Relaxed crystal structures

Mn2HfIn (Fm-3m), relaxed in r2SCAN:
{"group": "Fm-3m", "cell": {"a": 6.535}, "sites": [["Mn", "8c", 0.25, 0.25, 0.25], ["Hf", "4a", 0, 0, 0], ["In", "4b", 0.5, 0.5, 0.5]]}

HfMn2Au (Fm-3m), relaxed in r2SCAN:
{"group": "Fm-3m", "cell": {"a": 6.4}, "sites": [["Mn", "8c", 0.25, 0.25, 0.25], ["Hf", "4a", 0, 0, 0], ["Au", "4b", 0.5, 0.5, 0.5]]}

Mn2HfSb (I4/mmm), relaxed in r2SCAN:
{"group": "I4/mmm", "cell": {"a": 4.107, "c": 8.796}, "sites": [["Mn", "4d", 0, 0.5, 0.25], ["Hf", "2a", 0, 0, 0], ["Sb", "2b", 0, 0, 0.5]]}

HfMnIr2 (Pmmm), relaxed in r2SCAN:
{"group": "Pmmm", "cell": {"a": 3.067, "b": 3.458, "c": 5.937}, "sites": [["Hf", "1a", 0, 0, 0], ["Mn", "1c", 0, 0, 0.5], ["Ir", "2t", 0.5, 0.5, 0.2605]]}
